Relaxed surfaces of Sc3GaB (Pm-3m)

Miller indices refer to the conventional cell with roughly a = 4.6 Å. A slab's termination, or an adsorbate's site, needn't be the most stable one. Unless it was free, the lattice is the bulk crystal's, which may come from another functional.

A (100) slab (3 B, 3 Ga and 9 Sc atoms), relaxed in PBEsol with the first 5 atoms held:
15
Lattice="4.5699 0 0 0 4.5699 0 0 0 26.3249" pbc="T T F"
Ga 0 0 12.02
Sc 2.285 2.285 12.02
Sc 2.285 0 14.305
Sc 0 2.285 14.305
B 2.285 2.285 14.305
Sc 2.285 2.285 7.529
Ga 0 0 7.964
B 2.285 2.285 9.695
Sc 2.285 0 9.781
Sc 0 2.285 9.781
Ga 0 0 16.646
Sc 2.285 2.285 16.584
Sc 2.285 0 18.671
Sc 0 2.285 18.671
B 2.285 2.285 18.88

A (221) slab (14 B, 14 Ga and 42 Sc atoms), relaxed in PBEsol with the first 24 atoms held:
70
Lattice="10.2187 0 0 -4.0875 12.2625 0 0 0 25.5632" pbc="T T F"
Sc 7.153 2.384 11.258
Ga 6.131 5.45 11.258
Sc 5.109 8.516 11.258
Ga 4.087 11.581 11.258
Sc 5.109 0 12.02
B -1.022 3.066 12.02
Sc 4.087 3.066 12.02
Sc 3.066 6.131 12.02
B -3.066 9.197 12.02
Sc 2.044 9.197 12.02
Ga 2.044 0.681 12.782
Sc 1.022 3.747 12.782
Ga 0 6.812 12.782
Sc -1.022 9.878 12.782
Sc 9.197 1.362 13.543
B 3.066 4.428 13.543
Sc 8.175 4.428 13.543
Sc 7.153 7.494 13.543
B 1.022 10.559 13.543
Sc 6.131 10.559 13.543
Ga 6.131 2.044 14.305
Sc 5.109 5.109 14.305
Ga 4.087 8.175 14.305
Sc 3.066 11.241 14.305
Sc 0.173 4.506 7.964
Sc 7.296 6.08 7.998
Sc -1.913 10.447 8.064
Sc 5.195 11.699 8.282
Ga 7.989 2.964 8.585
Ga 5.988 8.853 8.568
B -0.859 6.346 8.75
B 1.091 0.081 8.803
Sc 4.901 3.352 8.909
Sc 3.11 9.577 9.068
Sc 6.239 0.249 9.153
Sc 4.304 6.395 9.151
B 6.798 4.46 9.576
Sc 2.984 0.886 9.897
Ga 2.197 4.169 9.934
Sc 0.97 7.126 9.877
Ga 0.178 10.287 9.97
Sc -0.021 1.853 10.245
Sc -2.024 7.953 10.337
B 5.061 1.66 10.361
B 3.081 7.807 10.371
Sc -1.117 4.909 10.593
Sc -3.212 11.063 10.689
Sc 2.074 5.994 14.859
Sc 0.017 12.091 14.92
Sc 2.989 2.68 15.063
Sc 0.897 8.954 15.166
B 5.118 11.941 15.183
B 7.162 5.846 15.262
Ga -0.245 3.324 15.567
Ga -2.174 9.559 15.596
Sc 1.091 0.337 15.718
Sc -0.869 6.411 15.882
Sc 5.116 10.132 16.44
Sc 8.065 1.064 16.469
Sc 7.114 3.987 16.462
Sc 5.582 7.025 16.528
B 3.101 0.84 16.747
B 1.406 6.651 16.939
Ga 4.248 4.507 17.029
Ga 2.09 11.131 16.965
B 3.004 6.153 17.143
Sc 5.071 1.669 17.267
Sc 1.452 4.343 17.451
Sc 2.752 8.428 17.512
Sc -0.703 10.97 17.565

A (110) slab (5 B, 5 Ga and 15 Sc atoms), relaxed in PBEsol with the first 13 atoms held:
25
Lattice="4.5699 0 0 0 6.4629 0 0 0 31.0572" pbc="T T F"
Ga 0 0 12.297
Sc 0 3.231 12.297
B 2.285 3.231 12.297
Sc 2.285 1.616 13.913
Sc 2.285 4.847 13.913
Sc 0 0 15.529
B 2.285 0 15.529
Ga 0 3.231 15.529
Sc 2.285 1.616 17.144
Sc 2.285 4.847 17.144
Ga 0 0 18.76
Sc 0 3.231 18.76
B 2.285 3.231 18.76
Sc 2.285 2.258 8.004
B 2.285 0.165 8.924
Sc 0 0.004 9.026
Ga 0 2.994 9.424
Sc 2.285 4.704 10.473
Sc 2.285 1.379 10.86
Sc 2.285 1.379 20.198
Sc 2.285 4.704 20.584
Ga 0 2.994 21.633
Sc 0 0.004 22.032
B 2.285 0.165 22.133
Sc 2.285 2.258 23.053

A (210) slab (6 B, 6 Ga and 18 Sc atoms), relaxed in PBEsol with the first 10 atoms held:
30
Lattice="4.5699 0 0 0 10.2187 0 0 0 26.1406" pbc="T T F"
Sc 2.285 0 11.537
Sc 0 5.109 11.537
B 2.285 5.109 11.537
Sc 2.285 3.066 12.559
Ga 0 8.175 12.559
Sc 0 1.022 13.581
B 2.285 1.022 13.581
Sc 2.285 6.131 13.581
Ga 0 4.087 14.603
Sc 2.285 9.197 14.603
B 2.285 3.091 7.462
Sc 0 3.499 7.485
Sc 2.285 7.38 7.758
Sc 2.285 1.191 8.651
Ga 0 6.205 8.87
B 2.285 9.133 9.237
Sc 2.285 4.272 9.427
Sc 0 9.057 9.557
Ga 0 2.093 10.483
Sc 2.285 7.246 10.727
Sc 0 7.263 15.447
Sc 2.285 2.079 15.598
B 2.285 7.126 15.68
Sc 2.285 5.005 16.589
Ga 0 10.183 16.644
Sc 0 2.995 17.571
Sc 2.285 8.071 17.641
B 2.285 2.888 17.76
Ga 0 6.036 17.94
Sc 2.285 0.814 18.342
